Relaxed structures: P63/mmc Co(0001) on Fm-3m HfC(100)

12 cells of Co(0001) on 6 of HfC(100), with [11-20] along [01-3]; the film is strained by +4.4% and −2.5% in the plane and −1.1% along its normal. The learned potential PET-MAD placed the film on the substrate, for up to three pairs of terminations. DFT then relaxed up to 6 Å on each side of the interface, with the rest of the substrate held and the rest of the film rigid, and the same atoms of each slab alone.

The interface (C30Co72Hf30), relaxed in r2SCAN+rVV10:
132
Lattice="3.2753 6.5507 0 -6.5507 6.5507 0 0 0 34.56" pbc="T T F"
Hf -0.001 0 6.737
Hf -3.276 3.275 6.737
Hf -0.001 3.275 6.737
C -1.639 4.91 6.656
C 1.636 4.91 6.656
Hf -3.276 6.551 6.737
Hf -0.001 6.551 6.737
C -4.915 8.185 6.656
C -1.639 8.185 6.656
C 1.636 8.185 6.656
Hf -3.276 9.826 6.737
C -1.639 11.461 6.656
C -0.002 3.273 8.941
C -3.277 6.548 8.941
C -0.002 6.548 8.941
C 3.273 6.548 8.941
C -3.277 9.824 8.941
C -0.002 9.824 8.941
Hf -1.637 1.639 8.995
Hf -4.912 4.914 8.995
Hf -1.637 4.914 8.995
Hf 1.638 4.914 8.995
Hf -4.912 8.189 8.995
Hf -1.637 8.189 8.995
Hf 0 0 11.273
C -1.638 1.638 11.273
Hf -3.275 3.275 11.273
Hf 0 3.275 11.273
C -4.913 4.913 11.273
C -1.638 4.913 11.273
C 1.638 4.913 11.273
Hf -3.275 6.551 11.273
Hf 0 6.551 11.273
C -4.913 8.188 11.273
C -1.638 8.188 11.273
Hf -3.275 9.826 11.273
Hf -1.641 4.907 13.533
Hf -1.642 8.161 13.55
C -0.015 3.276 13.568
Hf 1.63 4.902 13.566
C -3.266 6.531 13.621
C -0.019 6.532 13.624
Hf -4.92 8.168 13.561
Hf 1.631 8.178 13.575
C -3.274 9.792 13.561
C -0.002 9.813 13.594
Hf -1.64 11.441 13.574
C -3.279 13.084 13.602
Hf 0.009 3.245 15.776
Hf -3.301 9.777 15.761
Hf -0.013 9.788 15.817
Hf -3.282 13.066 15.847
C -1.63 1.638 15.866
C 1.654 4.862 15.88
Hf -3.318 6.516 15.861
Hf 0.021 6.53 15.876
C -4.946 8.173 15.898
C -1.663 11.402 15.878
C -1.65 8.145 16.137
C -1.648 4.902 16.259
Co -1.45 1.885 17.817
Co 1.962 4.475 17.803
Co -1.961 11.017 17.82
Co -5.329 8.547 17.892
Co -1.694 6.414 17.993
Co -0.48 4.308 18.12
Co -0.599 8.542 18.142
Co -2.929 8.598 18.115
Co -2.81 4.318 18.158
Co 0.824 6.404 18.423
Co -4.216 6.457 18.402
Co -3.319 12.981 18.487
Co -3.395 10.001 19.944
Co -1.719 3.37 20.031
Co 0.731 3.429 19.951
Co -0.932 9.989 20.017
Co -0.616 5.601 20.145
Co -1.993 7.763 20.131
Co -0.375 1.318 20.159
Co -5.455 5.509 20.222
Co 1.88 5.516 20.235
Co -2.999 5.582 20.166
Co 0.444 7.819 20.178
Co -4.469 7.862 20.172
Co 0.971 2.052 22.13
Co -2.82 4.199 22.094
Co -0.366 4.199 22.053
Co -4.186 6.424 22.134
Co 0.714 6.407 22.142
Co 3.175 6.425 22.116
Co -3.103 8.606 22.077
Co -0.667 8.611 22.127
Co -4.455 10.738 22.136
Co -2.005 10.75 22.149
Co -1.487 2.044 22.161
Co -1.732 6.417 22.153
Co -0.278 1.257 24.089
Co -1.642 3.44 24.089
Co 0.814 3.44 24.089
Co -5.464 5.624 24.089
Co -3.007 5.624 24.089
Co -0.551 5.624 24.089
Co 1.906 5.624 24.089
Co -4.372 7.808 24.089
Co -1.915 7.808 24.089
Co 0.541 7.807 24.089
Co -3.28 9.991 24.089
Co -0.824 9.991 24.089
Co -1.551 1.985 26.069
Co 0.905 1.985 26.069
Co -2.916 4.168 26.069
Co -0.46 4.168 26.069
Co 1.997 4.168 26.069
Co -4.281 6.352 26.069
Co -1.824 6.352 26.069
Co 0.632 6.352 26.069
Co 3.089 6.352 26.069
Co -3.189 8.535 26.069
Co -0.733 8.535 26.069
Co -2.097 10.719 26.069
Co -0.278 1.257 28.049
Co -1.642 3.44 28.049
Co 0.814 3.44 28.049
Co -5.464 5.624 28.049
Co -3.007 5.624 28.049
Co -0.551 5.624 28.049
Co 1.906 5.624 28.049
Co -4.372 7.808 28.049
Co -1.915 7.808 28.049
Co 0.541 7.807 28.049
Co -3.28 9.991 28.049
Co -0.824 9.991 28.049

The strained slab of P63/mmc Co(0001) alone (Co72), relaxed in r2SCAN+rVV10:
72
Lattice="3.2753 6.5507 0 -6.5507 6.5507 0 0 0 23.04" pbc="T T F"
Co -1.522 1.89 6.628
Co 0.935 1.89 6.628
Co -2.886 4.074 6.628
Co -0.43 4.074 6.628
Co 2.027 4.074 6.628
Co -4.251 6.258 6.628
Co -1.795 6.258 6.628
Co 0.662 6.258 6.628
Co 3.118 6.257 6.628
Co -3.159 8.441 6.628
Co -0.703 8.441 6.628
Co -2.068 10.625 6.628
Co -0.325 1.119 8.533
Co -1.69 3.303 8.533
Co 0.767 3.303 8.533
Co -3.054 5.486 8.533
Co -0.598 5.486 8.533
Co 1.859 5.486 8.533
Co -4.419 7.67 8.533
Co -1.963 7.67 8.533
Co 0.494 7.67 8.533
Co -3.327 9.854 8.533
Co -0.871 9.854 8.533
Co -2.235 12.037 8.533
Co -1.454 1.943 10.564
Co -2.819 4.126 10.564
Co -0.362 4.126 10.564
Co -4.184 6.31 10.564
Co -1.727 6.31 10.564
Co 0.73 6.31 10.564
Co -5.548 8.493 10.564
Co -3.092 8.493 10.564
Co -0.635 8.493 10.564
Co -4.456 10.677 10.564
Co -2 10.677 10.564
Co -3.365 12.861 10.564
Co -0.262 1.16 12.51
Co -1.626 3.344 12.51
Co 0.83 3.344 12.51
Co -5.448 5.527 12.51
Co -2.991 5.527 12.51
Co -0.535 5.527 12.51
Co 1.922 5.527 12.51
Co -4.356 7.711 12.51
Co -1.899 7.711 12.51
Co 0.557 7.711 12.51
Co -3.264 9.895 12.51
Co -0.808 9.895 12.51
Co -1.535 1.888 14.49
Co 0.921 1.888 14.49
Co -2.9 4.072 14.49
Co -0.444 4.072 14.49
Co 2.013 4.072 14.49
Co -4.265 6.255 14.49
Co -1.808 6.255 14.49
Co 0.648 6.255 14.49
Co 3.105 6.255 14.49
Co -3.173 8.439 14.49
Co -0.717 8.439 14.49
Co -2.081 10.622 14.49
Co -0.262 1.16 16.47
Co -1.626 3.344 16.47
Co 0.83 3.344 16.47
Co -5.448 5.527 16.47
Co -2.991 5.527 16.47
Co -0.535 5.527 16.47
Co 1.922 5.527 16.47
Co -4.356 7.711 16.47
Co -1.899 7.711 16.47
Co 0.557 7.711 16.47
Co -3.264 9.895 16.47
Co -0.808 9.895 16.47
